Relaxed structures: Ra2CuInO4

In Ra2CuInO4, one In atom in 4 was replaced by Ti or Ga. All runs used one cell of 32 atoms, in which the atoms and the lattice relaxed.

Ra2CuInO4 (P4/mmm), relaxed in r2SCAN (VASP):
{"group": "P4/mmm", "cell": {"a": 4.239, "c": 8.189}, "sites": [["Cu", "1c", 0.5, 0.5, 0], ["In", "1d", 0.5, 0.5, 0.5], ["O", "2e", 0, 0.5, 0.5], ["O", "2h", 0.5, 0.5, 0.2196], ["Ra", "2g", 0, 0, 0.262]]}

Ra2CuInO4 (P4/mmm), relaxed in PBEsol (VASP):
{"group": "P4/mmm", "cell": {"a": 4.21, "c": 8.142}, "sites": [["Cu", "1c", 0.5, 0.5, 0], ["In", "1d", 0.5, 0.5, 0.5], ["O", "2e", 0, 0.5, 0.5], ["O", "2h", 0.5, 0.5, 0.2201], ["Ra", "2g", 0, 0, 0.2625]]}

Ra2CuInO4 (P4/mmm), relaxed in N12 (VASP):
{"group": "P4/mmm", "cell": {"a": 4.207, "c": 8.165}, "sites": [["Cu", "1c", 0.5, 0.5, 0], ["In", "1d", 0.5, 0.5, 0.5], ["O", "2e", 0, 0.5, 0.5], ["O", "2h", 0.5, 0.5, 0.2206], ["Ra", "2g", 0, 0, 0.2641]]}

Ti substituting for In in Ra2CuInO4 (P4/mmm), 1 in 4, relaxed in r2SCAN (VASP):
{"group": "I4/mmm", "cell": {"a": 8.433, "c": 16.226}, "sites": [["Cu", "4d", 0, 0.5, 0.25], ["Cu", "4e", 0, 0, 0.2584], ["In", "2a", 0, 0, 0], ["In", "4c", 0, 0.5, 0], ["O", "4e", 0, 0, 0.1463], ["O", "4e", 0, 0, 0.3724], ["O", "8g", 0, 0.5, 0.1382], ["O", "8i", 0, 0.2513, 0], ["O", "8j", 0, 0.2344, 0.5], ["Ra", "16m", 0.2499, 0.2499, 0.38], ["Ti", "2b", 0, 0, 0.5]]}

Ti substituting for In in Ra2CuInO4 (P4/mmm), 1 in 4, relaxed in PBEsol (VASP):
{"group": "I4/mmm", "cell": {"a": 8.377, "c": 16.133}, "sites": [["Cu", "4d", 0, 0.5, 0.25], ["Cu", "4e", 0, 0, 0.2588], ["In", "2a", 0, 0, 0], ["In", "4c", 0, 0.5, 0], ["O", "4e", 0, 0, 0.1469], ["O", "4e", 0, 0, 0.3727], ["O", "8g", 0, 0.5, 0.1383], ["O", "8i", 0, 0.2512, 0], ["O", "8j", 0, 0.2345, 0.5], ["Ra", "16m", 0.2498, 0.2498, 0.3803], ["Ti", "2b", 0, 0, 0.5]]}

Ti substituting for In in Ra2CuInO4 (P4/mmm), 1 in 4, relaxed in N12 (VASP):
{"group": "I4/mmm", "cell": {"a": 8.374, "c": 16.146}, "sites": [["Cu", "4d", 0, 0.5, 0.25], ["Cu", "4e", 0, 0, 0.2583], ["In", "2a", 0, 0, 0], ["In", "4c", 0, 0.5, 0], ["O", "4e", 0, 0, 0.1455], ["O", "4e", 0, 0, 0.3731], ["O", "8g", 0, 0.5, 0.1376], ["O", "8i", 0, 0.2511, 0], ["O", "8j", 0, 0.2345, 0.5], ["Ra", "16m", 0.2498, 0.2498, 0.381], ["Ti", "2b", 0, 0, 0.5]]}

Ga substituting for In in Ra2CuInO4 (P4/mmm), 1 in 4, relaxed in r2SCAN (VASP):
{"group": "I4/mmm", "cell": {"a": 8.375, "c": 16.304}, "sites": [["Cu", "4d", 0, 0.5, 0.25], ["Cu", "4e", 0, 0, 0.2507], ["Ga", "2b", 0, 0, 0.5], ["In", "2a", 0, 0, 0], ["In", "4c", 0, 0.5, 0], ["O", "4e", 0, 0, 0.1403], ["O", "4e", 0, 0, 0.3617], ["O", "8g", 0, 0.5, 0.1395], ["O", "8i", 0, 0.252, 0], ["O", "8j", 0, 0.2365, 0.5], ["Ra", "16m", 0.2463, 0.2463, 0.3806]]}

Ga substituting for In in Ra2CuInO4 (P4/mmm), 1 in 4, relaxed in PBEsol (VASP):
{"group": "I4/mmm", "cell": {"a": 8.321, "c": 16.21}, "sites": [["Cu", "4d", 0, 0.5, 0.25], ["Cu", "4e", 0, 0, 0.251], ["Ga", "2b", 0, 0, 0.5], ["In", "2a", 0, 0, 0], ["In", "4c", 0, 0.5, 0], ["O", "4e", 0, 0, 0.1405], ["O", "4e", 0, 0, 0.3621], ["O", "8g", 0, 0.5, 0.1395], ["O", "8i", 0, 0.2518, 0], ["O", "8j", 0, 0.2368, 0.5], ["Ra", "16m", 0.2464, 0.2464, 0.3808]]}

Ga substituting for In in Ra2CuInO4 (P4/mmm), 1 in 4, relaxed in N12 (VASP):
{"group": "I4/mmm", "cell": {"a": 8.317, "c": 16.26}, "sites": [["Cu", "4d", 0, 0.5, 0.25], ["Cu", "4e", 0, 0, 0.2517], ["Ga", "2b", 0, 0, 0.5], ["In", "2a", 0, 0, 0], ["In", "4c", 0, 0.5, 0], ["O", "4e", 0, 0, 0.141], ["O", "4e", 0, 0, 0.3628], ["O", "8g", 0, 0.5, 0.139], ["O", "8i", 0, 0.2516, 0], ["O", "8j", 0, 0.2367, 0.5], ["Ra", "16m", 0.2464, 0.2464, 0.3816]]}
